Relaxed surfaces of HfNiPd2 (P63/mmc)

Miller indices refer to the conventional cell with roughly a = 5.5 Å, c = 13.5 Å. A slab's termination, or an adsorbate's site, needn't be the most stable one. Unless it was free, the lattice is the bulk crystal's, which may come from another functional.

A (0001) slab (6 Hf, 6 Ni and 12 Pd atoms), relaxed in RPBE:
24
Lattice="5.6181 0 0 -2.8091 4.8654 0 0 0 26.3496" pbc="T T F"
Pd 1.404 0.811 7.518
Pd 4.214 0.811 7.518
Pd 2.809 3.244 7.518
Hf 0 3.244 7.817
Hf 0 0 9.687
Ni 2.809 0.078 9.792
Ni 1.472 2.394 9.792
Ni 4.146 2.394 9.792
Hf 0 3.244 11.869
Pd 1.411 0.814 12.009
Pd 4.207 0.814 12.009
Pd 2.809 3.237 12.009
Pd 0 1.629 14.34
Pd -1.398 4.051 14.34
Pd 1.398 4.051 14.34
Hf 2.809 1.622 14.48
Ni -1.337 2.472 16.558
Ni 1.337 2.472 16.558
Ni 0 4.788 16.558
Hf 0 0 16.663
Hf 2.809 1.622 18.533
Pd 0 1.621 18.831
Pd -1.405 4.055 18.831
Pd 1.405 4.055 18.831

A (0001) slab with H added as an adsorbate (1 H, 18 Hf, 18 Ni and 36 Pd atoms), relaxed in RPBE with the first 36 atoms held:
73
Lattice="0 9.7308 0 -8.4272 4.8654 0 0 0 26.3496" pbc="T T F"
Pd -1.404 0.811 6.268
Pd -2.809 3.244 6.268
Pd -7.023 5.676 6.268
Pd -4.213 5.676 6.268
Pd -1.405 5.676 6.268
Pd -5.618 8.11 6.268
Pd 0 8.11 6.268
Pd -7.022 10.541 6.268
Pd -4.214 10.541 6.268
Hf -5.618 3.244 6.567
Hf 0 3.244 6.567
Hf -2.809 8.109 6.567
Hf 0 0 8.437
Hf -2.809 4.865 8.437
Hf -5.618 9.731 8.437
Ni -4.146 2.394 8.542
Ni -1.472 2.394 8.542
Ni -5.618 4.943 8.542
Ni 0 4.943 8.542
Ni -6.955 7.259 8.542
Ni -4.281 7.259 8.542
Ni -1.337 7.259 8.542
Ni -2.809 9.809 8.542
Ni -7.09 12.125 8.542
Hf -5.618 3.244 10.619
Hf 0 3.244 10.619
Hf -2.809 8.109 10.619
Pd -1.411 0.814 10.759
Pd -2.809 3.237 10.759
Pd -7.017 5.68 10.759
Pd -4.22 5.68 10.759
Pd -1.398 5.68 10.759
Pd -5.618 8.102 10.759
Pd 0 8.102 10.759
Pd -7.029 10.545 10.759
Pd -4.207 10.545 10.759
Pd 0 1.627 13.095
Pd -1.4 4.05 13.094
Pd -7.017 4.051 13.095
Pd -4.219 4.053 13.093
Pd -2.807 6.493 13.094
Pd -7.027 8.915 13.094
Pd -4.208 8.919 13.093
Pd -1.41 8.917 13.095
Pd -5.62 11.358 13.094
Hf -2.809 1.622 13.217
Hf -5.618 6.487 13.217
Hf 0 6.487 13.213
Ni -4.286 2.474 15.304
Ni -1.332 2.469 15.312
Ni -5.624 4.786 15.312
Ni 0 4.787 15.305
Ni -7.095 7.334 15.312
Ni -4.141 7.339 15.304
Ni -1.466 7.339 15.312
Ni -2.804 9.651 15.312
Ni -6.961 12.204 15.312
Hf 0 0 15.4
Hf -2.81 4.864 15.423
Hf -5.617 9.729 15.423
Hf -2.837 1.638 17.272
Hf -5.59 6.503 17.272
Hf 0 6.454 17.279
Pd 0 1.619 17.608
Pd -1.41 4.045 17.589
Pd -7.024 4.054 17.608
Pd -4.218 4.064 17.587
Pd -2.8 6.486 17.587
Pd -7.017 8.911 17.589
Pd -4.21 8.929 17.587
Pd -1.403 8.92 17.608
Pd -5.628 11.351 17.587
H 0 0.002 18.55

A (0001) slab with H added as an adsorbate (1 H, 18 Hf, 18 Ni and 36 Pd atoms), relaxed in RPBE with the first 36 atoms held:
73
Lattice="0 9.7308 0 -8.4272 4.8654 0 0 0 26.3496" pbc="T T F"
Pd -1.404 0.811 6.268
Pd -2.809 3.244 6.268
Pd -7.023 5.676 6.268
Pd -4.213 5.676 6.268
Pd -1.405 5.676 6.268
Pd -5.618 8.11 6.268
Pd 0 8.11 6.268
Pd -7.022 10.541 6.268
Pd -4.214 10.541 6.268
Hf -5.618 3.244 6.567
Hf 0 3.244 6.567
Hf -2.809 8.109 6.567
Hf 0 0 8.437
Hf -2.809 4.865 8.437
Hf -5.618 9.731 8.437
Ni -4.146 2.394 8.542
Ni -1.472 2.394 8.542
Ni -5.618 4.943 8.542
Ni 0 4.943 8.542
Ni -6.955 7.259 8.542
Ni -4.281 7.259 8.542
Ni -1.337 7.259 8.542
Ni -2.809 9.809 8.542
Ni -7.09 12.125 8.542
Hf -5.618 3.244 10.619
Hf 0 3.244 10.619
Hf -2.809 8.109 10.619
Pd -1.411 0.814 10.759
Pd -2.809 3.237 10.759
Pd -7.017 5.68 10.759
Pd -4.22 5.68 10.759
Pd -1.398 5.68 10.759
Pd -5.618 8.102 10.759
Pd 0 8.102 10.759
Pd -7.029 10.545 10.759
Pd -4.207 10.545 10.759
Pd 0 1.628 13.093
Pd -7.017 4.051 13.093
Pd -4.219 4.054 13.093
Pd -1.398 4.051 13.091
Pd -2.804 6.494 13.097
Pd -7.026 8.912 13.097
Pd -4.208 8.916 13.091
Pd -1.41 8.916 13.093
Pd -5.62 11.358 13.093
Hf -2.811 1.623 13.214
Hf -5.618 6.487 13.223
Hf 0 6.488 13.223
Ni -4.272 2.466 15.306
Ni -1.353 2.461 15.307
Ni -5.611 4.782 15.31
Ni -7.111 7.332 15.324
Ni -4.139 7.34 15.305
Ni -1.479 7.357 15.324
Ni -8.426 9.645 15.305
Ni -2.808 9.672 15.307
Ni -6.947 12.199 15.31
Hf -0.005 0.003 15.399
Hf -2.805 4.863 15.419
Hf -5.615 9.728 15.419
Hf -2.822 1.629 17.296
Hf -5.584 6.495 17.276
Hf -8.417 11.319 17.275
Pd -6.998 4.04 17.549
Pd -4.2 4.054 17.591
Pd -1.4 4.052 17.586
Pd -8.406 6.489 17.596
Pd -2.794 6.483 17.587
Pd -7.012 8.908 17.587
Pd -4.209 8.917 17.586
Pd -1.395 8.901 17.596
Pd -5.612 11.341 17.591
H -0.955 0.551 18.639

A (0001) slab with CO added as an adsorbate (1 C, 18 Hf, 18 Ni, 1 O and 36 Pd atoms), relaxed in RPBE with the first 36 atoms held:
74
Lattice="0 9.7308 0 -8.4272 4.8654 0 0 0 26.3496" pbc="T T F"
Pd -1.404 0.811 6.268
Pd -2.809 3.244 6.268
Pd -7.023 5.676 6.268
Pd -4.213 5.676 6.268
Pd -1.405 5.676 6.268
Pd -5.618 8.11 6.268
Pd 0 8.11 6.268
Pd -7.022 10.541 6.268
Pd -4.214 10.541 6.268
Hf -5.618 3.244 6.567
Hf 0 3.244 6.567
Hf -2.809 8.109 6.567
Hf 0 0 8.437
Hf -2.809 4.865 8.437
Hf -5.618 9.731 8.437
Ni -4.146 2.394 8.542
Ni -1.472 2.394 8.542
Ni -5.618 4.943 8.542
Ni 0 4.943 8.542
Ni -6.955 7.259 8.542
Ni -4.281 7.259 8.542
Ni -1.337 7.259 8.542
Ni -2.809 9.809 8.542
Ni -7.09 12.125 8.542
Hf -5.618 3.244 10.619
Hf 0 3.244 10.619
Hf -2.809 8.109 10.619
Pd -1.411 0.814 10.759
Pd -2.809 3.237 10.759
Pd -7.017 5.68 10.759
Pd -4.22 5.68 10.759
Pd -1.398 5.68 10.759
Pd -5.618 8.102 10.759
Pd 0 8.102 10.759
Pd -7.029 10.545 10.759
Pd -4.207 10.545 10.759
Pd -0.002 1.625 13.089
Pd -7.016 4.052 13.093
Pd -4.22 4.052 13.093
Pd -1.398 4.05 13.092
Pd -2.807 6.491 13.089
Pd -7.029 8.916 13.09
Pd -4.207 8.916 13.09
Pd -1.411 8.916 13.092
Pd -5.618 11.362 13.105
Hf -2.812 1.623 13.227
Hf -5.618 6.489 13.237
Hf -8.425 11.354 13.228
Ni -4.289 2.499 15.326
Ni -1.335 2.464 15.304
Ni -5.617 4.815 15.325
Ni 0 4.779 15.302
Ni -7.094 7.329 15.309
Ni -4.142 7.33 15.309
Ni -1.475 7.33 15.304
Ni -2.809 9.646 15.303
Ni -6.946 12.23 15.325
Hf -8.426 4.87 15.405
Hf -2.81 4.87 15.405
Hf -5.618 9.715 15.41
Hf -8.422 11.335 17.275
Hf -2.814 11.336 17.277
Hf -5.618 6.483 17.352
Pd -0.029 1.614 17.576
Pd -4.212 4.012 17.642
Pd -1.407 4.042 17.569
Pd -2.78 6.479 17.575
Pd -7.025 8.899 17.575
Pd -4.211 8.899 17.575
Pd -1.401 8.907 17.569
Pd -5.618 11.317 17.578
Pd -7.023 13.743 17.642
C -5.62 5.006 19.199
O -5.619 4.601 20.304

A (0001) slab with CO added as an adsorbate (1 C, 18 Hf, 18 Ni, 1 O and 36 Pd atoms), relaxed in RPBE with the first 36 atoms held:
74
Lattice="0 9.7308 0 -8.4272 4.8654 0 0 0 26.3496" pbc="T T F"
Pd -1.404 0.811 6.268
Pd -2.809 3.244 6.268
Pd -7.023 5.676 6.268
Pd -4.213 5.676 6.268
Pd -1.405 5.676 6.268
Pd -5.618 8.11 6.268
Pd 0 8.11 6.268
Pd -7.022 10.541 6.268
Pd -4.214 10.541 6.268
Hf -5.618 3.244 6.567
Hf 0 3.244 6.567
Hf -2.809 8.109 6.567
Hf 0 0 8.437
Hf -2.809 4.865 8.437
Hf -5.618 9.731 8.437
Ni -4.146 2.394 8.542
Ni -1.472 2.394 8.542
Ni -5.618 4.943 8.542
Ni 0 4.943 8.542
Ni -6.955 7.259 8.542
Ni -4.281 7.259 8.542
Ni -1.337 7.259 8.542
Ni -2.809 9.809 8.542
Ni -7.09 12.125 8.542
Hf -5.618 3.244 10.619
Hf 0 3.244 10.619
Hf -2.809 8.109 10.619
Pd -1.411 0.814 10.759
Pd -2.809 3.237 10.759
Pd -7.017 5.68 10.759
Pd -4.22 5.68 10.759
Pd -1.398 5.68 10.759
Pd -5.618 8.102 10.759
Pd 0 8.102 10.759
Pd -7.029 10.545 10.759
Pd -4.207 10.545 10.759
Pd -0.001 1.628 13.098
Pd -1.402 4.048 13.098
Pd -7.019 4.052 13.098
Pd -4.222 4.055 13.098
Pd -2.805 6.493 13.098
Pd -7.026 8.913 13.098
Pd -4.207 8.921 13.098
Pd -1.411 8.917 13.099
Pd -5.623 11.359 13.098
Hf -2.812 1.623 13.2
Hf -5.616 6.489 13.199
Hf 0 6.484 13.201
Ni -4.3 2.482 15.304
Ni -1.335 2.453 15.319
Ni -5.636 4.792 15.32
Ni -0.002 4.763 15.301
Ni -7.093 7.32 15.318
Ni -4.129 7.349 15.301
Ni -1.461 7.349 15.318
Ni -2.793 9.661 15.319
Ni -6.966 12.217 15.32
Hf -0.002 0.001 15.374
Hf -2.812 4.867 15.416
Hf -5.622 9.732 15.416
Hf -2.879 1.662 17.264
Hf -0.001 6.413 17.26
Hf -5.555 6.525 17.262
Pd -0.004 1.62 17.642
Pd -1.419 4.034 17.589
Pd -7.034 4.061 17.644
Pd -4.229 4.078 17.598
Pd -2.786 6.49 17.594
Pd -7.013 8.899 17.595
Pd -4.203 8.943 17.589
Pd -1.405 8.924 17.642
Pd -5.646 11.354 17.598
C -0.005 0.003 19.031
O -0.026 0.016 20.215

A (0001) slab with CO added as an adsorbate (1 C, 18 Hf, 18 Ni, 1 O and 36 Pd atoms), relaxed in RPBE with the first 36 atoms held:
74
Lattice="0 9.7308 0 -8.4272 4.8654 0 0 0 26.3496" pbc="T T F"
Pd -1.404 0.811 6.268
Pd -2.809 3.244 6.268
Pd -7.023 5.676 6.268
Pd -4.213 5.676 6.268
Pd -1.405 5.676 6.268
Pd -5.618 8.11 6.268
Pd 0 8.11 6.268
Pd -7.022 10.541 6.268
Pd -4.214 10.541 6.268
Hf -5.618 3.244 6.567
Hf 0 3.244 6.567
Hf -2.809 8.109 6.567
Hf 0 0 8.437
Hf -2.809 4.865 8.437
Hf -5.618 9.731 8.437
Ni -4.146 2.394 8.542
Ni -1.472 2.394 8.542
Ni -5.618 4.943 8.542
Ni 0 4.943 8.542
Ni -6.955 7.259 8.542
Ni -4.281 7.259 8.542
Ni -1.337 7.259 8.542
Ni -2.809 9.809 8.542
Ni -7.09 12.125 8.542
Hf -5.618 3.244 10.619
Hf 0 3.244 10.619
Hf -2.809 8.109 10.619
Pd -1.411 0.814 10.759
Pd -2.809 3.237 10.759
Pd -7.017 5.68 10.759
Pd -4.22 5.68 10.759
Pd -1.398 5.68 10.759
Pd -5.618 8.102 10.759
Pd 0 8.102 10.759
Pd -7.029 10.545 10.759
Pd -4.207 10.545 10.759
Pd 0 1.629 13.09
Pd -1.4 4.047 13.101
Pd -7.016 4.054 13.093
Pd -4.219 4.055 13.095
Pd -2.809 6.495 13.094
Pd -7.027 8.912 13.101
Pd -4.208 8.92 13.095
Pd -1.411 8.919 13.093
Pd -5.619 11.361 13.094
Hf -2.808 1.624 13.219
Hf -5.62 6.489 13.219
Hf 0 6.486 13.221
Ni -4.273 2.479 15.304
Ni -1.304 2.455 15.342
Ni -5.613 4.799 15.308
Ni 0 4.778 15.31
Ni -7.125 7.321 15.342
Ni -4.153 7.345 15.304
Ni -1.474 7.352 15.305
Ni -2.814 9.665 15.308
Ni -6.953 12.217 15.305
Hf 0 0.008 15.397
Hf -2.802 4.872 15.418
Hf -5.625 9.738 15.418
Hf -2.824 1.65 17.28
Hf -5.604 6.515 17.28
Hf 0 6.482 17.27
Pd -7.015 4.063 17.557
Pd -4.216 4.082 17.587
Pd -1.412 4.093 17.593
Pd -2.812 6.511 17.581
Pd -4.212 8.947 17.586
Pd -1.412 8.929 17.557
Pd -7.015 8.958 17.592
Pd -5.615 11.377 17.581
Pd 0 1.693 17.777
C 0 1.766 19.724
O 0.001 1.684 20.876

A (0001) slab (18 Hf, 18 Ni and 36 Pd atoms), relaxed in RPBE with the first 36 atoms held:
72
Lattice="0 9.7308 0 -8.4272 4.8654 0 0 0 26.3496" pbc="T T F"
Pd -1.404 0.811 6.268
Pd -2.809 3.244 6.268
Pd -7.023 5.676 6.268
Pd -4.213 5.676 6.268
Pd -1.405 5.676 6.268
Pd -5.618 8.11 6.268
Pd 0 8.11 6.268
Pd -7.022 10.541 6.268
Pd -4.214 10.541 6.268
Hf -5.618 3.244 6.567
Hf 0 3.244 6.567
Hf -2.809 8.109 6.567
Hf 0 0 8.437
Hf -2.809 4.865 8.437
Hf -5.618 9.731 8.437
Ni -4.146 2.394 8.542
Ni -1.472 2.394 8.542
Ni -5.618 4.943 8.542
Ni 0 4.943 8.542
Ni -6.955 7.259 8.542
Ni -4.281 7.259 8.542
Ni -1.337 7.259 8.542
Ni -2.809 9.809 8.542
Ni -7.09 12.125 8.542
Hf -5.618 3.244 10.619
Hf 0 3.244 10.619
Hf -2.809 8.109 10.619
Pd -1.411 0.814 10.759
Pd -2.809 3.237 10.759
Pd -7.017 5.68 10.759
Pd -4.22 5.68 10.759
Pd -1.398 5.68 10.759
Pd -5.618 8.102 10.759
Pd 0 8.102 10.759
Pd -7.029 10.545 10.759
Pd -4.207 10.545 10.759
Pd 0 1.628 13.091
Pd -7.017 4.051 13.091
Pd -4.219 4.051 13.091
Pd -1.399 4.052 13.091
Pd -2.809 6.493 13.091
Pd -7.028 8.917 13.091
Pd -4.208 8.917 13.091
Pd -1.41 8.917 13.091
Pd -5.618 11.359 13.091
Hf -2.809 1.622 13.232
Hf -5.618 6.487 13.232
Hf 0 6.487 13.232
Ni -4.283 2.473 15.306
Ni -1.337 2.472 15.306
Ni -5.618 4.787 15.306
Ni 0 4.785 15.306
Ni -7.09 7.338 15.306
Ni -4.144 7.338 15.306
Ni -1.473 7.337 15.306
Ni -2.809 9.653 15.306
Ni -6.954 12.203 15.306
Hf 0 0 15.416
Hf -2.809 4.865 15.419
Hf -5.618 9.731 15.419
Hf -2.81 1.622 17.28
Hf -5.617 6.487 17.279
Hf 0 6.486 17.279
Pd 0 1.621 17.58
Pd -7.023 4.055 17.58
Pd -4.212 4.054 17.585
Pd -1.405 4.056 17.584
Pd -2.81 6.486 17.585
Pd -7.022 8.921 17.585
Pd -4.214 8.92 17.584
Pd -1.404 8.92 17.58
Pd -5.617 11.352 17.585
